Relaxed point defects in Pr2SeS2 (Pnma)

Each is one defect in a periodic cell, named by the atoms that it adds and removes. Nearby atoms may have rearranged, and its site needn't be the most stable one. Unless it was free, the lattice is the bulk crystal's, which may come from another functional.

Pr in place of one Se atom (Pr33S32Se15, charge +3), loosely relaxed in r2SCAN+rVV10:
80
Lattice="7.6795 -8.1768 0 7.6795 8.1768 0 0 0 15.9714" pbc="T T T"
Pr 13.369 -0.984 0.636
Pr 5.705 -5.053 0.684
Pr 5.741 -0.989 0.684
Pr 5.729 3.107 0.67
S 8.616 -5.016 1.016
S 8.618 -0.983 1.1
S 8.616 3.112 1.107
S 8.6 7.171 1.078
Se 3.886 1.056 1.742
Se 11.502 1.062 1.696
Se 3.869 -3.007 1.83
Se 11.551 -3.029 1.758
Pr 1.14 1.161 2.992
Pr 8.698 -3.032 3.241
Pr 8.764 5.134 3.223
Pr 8.656 1.046 3.26
S 6.496 -0.993 3.493
S 14.184 -0.88 3.545
S 6.498 3.14 3.492
S 6.585 -5.215 3.552
S 10.307 -5.099 4.52
S 10.294 -1.018 4.502
Pr 12.272 1.155 4.515
S 10.309 3.146 4.516
Pr 12.449 -3.085 4.617
Pr 4.973 -3.109 4.692
S 2.403 -0.788 4.704
Pr 4.877 1.062 4.687
Pr 7.389 7.72 6.101
Se 7.774 -3.166 6.227
Se 7.753 1.085 6.223
Se 7.866 5.032 6.274
S 4.956 -5.268 6.844
S 5.07 -1.059 6.822
S 12.48 -0.889 6.856
S 4.851 3.117 6.852
Pr 9.494 -1.021 7.295
Pr 9.704 2.981 7.346
Pr 9.7 -5.079 7.355
Pr 2.46 -1.238 7.514
Pr 5.905 -3.116 8.701
Pr 5.871 1.042 8.686
Pr 5.772 5.107 8.7
Pr 13.266 1.1 8.942
S 10.582 -3.066 9.064
S 2.97 1.001 9.066
S 3.025 -3.222 9.189
S 10.475 0.975 9.173
Se 7.679 7.284 9.335
Se 7.685 -5.191 9.695
Se 7.662 3.13 9.724
Se 7.652 -1.028 9.751
Pr 10.476 -5.119 11.295
Pr 2.872 -1.026 11.348
Pr 10.437 -1.038 11.314
Pr 10.448 3.052 11.38
S 5.047 -3.073 11.494
S 5.018 1.049 11.467
S 5.015 5.173 11.455
S 12.633 1.035 11.606
S 1.137 0.99 12.432
S 8.806 5.191 12.444
S 8.822 -3.074 12.468
S 8.796 1.028 12.5
Pr 6.635 -5.07 12.724
Pr 6.619 -0.998 12.708
Pr 14.297 -1 12.742
Pr 6.612 3.095 12.685
Se 3.797 -1.01 14.23
Se 11.474 -0.971 14.231
Se 3.789 3.107 14.196
Se 11.462 3.109 14.256
S 6.729 -7.114 14.892
S 6.707 -3.028 14.874
S 6.69 1.063 14.879
S 6.709 5.144 14.865
Pr 9.608 -3.01 15.246
Pr 1.954 1.057 15.211
Pr 9.571 1.061 15.278
Pr 9.601 5.138 15.261

Pr in place of one Se atom (Pr33S32Se15, charge +5), loosely relaxed in r2SCAN+rVV10:
80
Lattice="7.6795 -8.1768 0 7.6795 8.1768 0 0 0 15.9714" pbc="T T T"
Pr 13.347 -0.981 0.644
Pr 5.686 -5.047 0.681
Pr 5.724 -0.993 0.679
Pr 5.704 3.111 0.669
S 8.612 -5.007 0.998
S 8.605 -0.98 1.103
S 8.601 3.122 1.105
S 8.594 7.173 1.077
Se 3.865 1.043 1.748
Se 11.47 1.073 1.699
Se 11.527 -3.016 1.766
Se 3.856 -2.996 1.854
Pr 1.138 1.163 2.933
Pr 8.726 -3.024 3.227
Pr 8.646 1.053 3.245
Pr 8.756 5.134 3.194
S 6.579 -5.258 3.544
S 6.494 -1.008 3.494
S 6.499 3.13 3.484
S 14.165 -0.883 3.569
S 10.287 -5.135 4.53
S 10.282 -1.011 4.498
Pr 12.225 1.12 4.49
S 10.314 3.198 4.538
Pr 4.76 5.044 4.609
Pr 5.04 -3.156 4.68
Pr 4.88 1.064 4.687
S 2.329 -0.652 4.792
Pr 7.368 7.699 6.126
Se 7.789 -3.209 6.228
Se 7.736 1.08 6.219
Se 7.802 5.024 6.239
S 5.095 -1.108 6.82
S 12.636 2.855 6.839
S 12.467 -0.924 6.86
S 4.857 3.107 6.859
Pr 9.476 -1.034 7.287
Pr 9.733 -5.055 7.387
Pr 9.667 2.952 7.36
Pr 2.512 -1.265 7.556
Pr 5.942 -3.143 8.714
Pr 5.887 1.033 8.693
Pr 5.774 5.082 8.718
S 2.974 0.972 9.041
Pr 13.245 1.073 8.953
S 10.581 -3.059 9.067
S 10.45 0.958 9.17
S 10.723 4.902 9.172
Se 7.69 7.298 9.27
Se 7.699 -5.241 9.685
Se 7.652 -1.043 9.747
Se 7.666 3.121 9.734
Pr 10.46 -5.114 11.316
Pr 10.417 -1.038 11.332
Pr 2.85 -1.03 11.383
Pr 10.42 3.044 11.405
S 5.034 -3.071 11.489
S 4.99 1.049 11.459
S 5.006 5.179 11.46
S 12.607 1.037 11.613
S 1.117 0.979 12.421
S 8.781 5.185 12.441
S 8.8 -3.085 12.464
S 8.782 1.018 12.504
Pr 6.614 -5.076 12.733
Pr 6.603 -0.999 12.713
Pr 6.586 3.087 12.698
Pr 14.267 -1.002 12.776
Se 3.796 -1.01 14.227
Se 11.468 -0.966 14.241
Se 3.78 3.118 14.192
Se 11.457 3.104 14.263
S 6.719 -7.107 14.901
S 6.694 -3.026 14.872
S 6.675 1.066 14.881
S 6.696 5.15 14.875
Pr 9.603 -2.997 15.233
Pr 1.957 1.061 15.18
Pr 9.599 5.139 15.248
Pr 9.561 1.066 15.276

Pr in place of one Se atom (Pr33S32Se15, charge +4, atomic moments summing to 0.4 μB), relaxed in r2SCAN+rVV10:
80
Lattice="7.6795 -8.1768 0 7.6795 8.1768 0 0 0 15.9714" pbc="T T T"
Pr 13.362 -0.984 0.627
Pr 5.703 -5.065 0.68
Pr 5.729 -1.003 0.679
Pr 5.717 3.102 0.668
S 8.622 -5.024 1.018
S 8.612 -0.99 1.109
S 8.609 3.107 1.104
S 8.596 7.168 1.077
Se 3.888 1.043 1.745
Se 11.477 1.061 1.699
Se 3.869 -3.027 1.825
Se 11.559 -3.023 1.779
Pr 1.166 1.153 2.98
Pr 8.735 -3.037 3.246
Pr 8.643 1.045 3.246
Pr 8.757 5.137 3.21
S 6.572 -5.235 3.546
S 6.5 -1.014 3.495
S 14.174 -0.861 3.545
S 6.503 3.128 3.488
S 10.325 -5.128 4.509
S 10.293 -1.014 4.512
Pr 12.235 1.144 4.498
S 10.291 3.168 4.529
Pr 4.804 5.068 4.649
Pr 4.977 -3.105 4.688
S 2.433 -0.822 4.682
Pr 4.887 1.052 4.694
Pr 7.368 7.719 6.091
Se 7.762 -3.18 6.22
Se 7.742 1.072 6.227
Se 7.807 5.022 6.271
S 5.046 -1.071 6.841
S 12.616 2.886 6.843
S 12.478 -0.896 6.866
S 4.822 3.085 6.862
Pr 9.652 -5.151 7.336
Pr 9.481 -1.053 7.304
Pr 9.659 2.973 7.363
Pr 2.422 -1.155 7.512
Pr 5.897 -3.121 8.701
Pr 5.875 1.036 8.706
Pr 5.754 5.088 8.704
Pr 13.279 1.088 8.949
S 3.001 -3.195 9.148
S 10.561 -3.08 9.055
S 2.99 1.005 9.117
S 10.464 0.97 9.162
Se 7.661 7.262 9.374
Se 7.668 -5.198 9.719
Se 7.652 3.125 9.732
Se 7.639 -1.042 9.752
Pr 10.464 -5.107 11.294
Pr 10.414 -1.042 11.311
Pr 2.84 -1.014 11.353
Pr 10.427 3.057 11.37
S 5.019 -3.066 11.483
S 5.013 1.045 11.483
S 5 5.173 11.455
S 12.608 1.034 11.603
S 1.131 0.997 12.446
S 8.796 5.174 12.45
S 8.81 -3.077 12.482
S 8.788 1.026 12.494
Pr 6.611 -5.073 12.724
Pr 6.602 -1.002 12.712
Pr 14.281 -1.004 12.742
Pr 6.586 3.087 12.695
Se 3.793 -1.016 14.227
Se 11.473 -0.978 14.229
Se 3.781 3.107 14.2
Se 11.458 3.101 14.249
S 6.721 -7.113 14.888
S 6.702 -3.039 14.877
S 6.686 1.056 14.883
S 6.703 5.142 14.867
Pr 9.614 -3.007 15.25
Pr 1.957 1.051 15.207
Pr 9.569 1.056 15.268
Pr 9.603 5.13 15.257
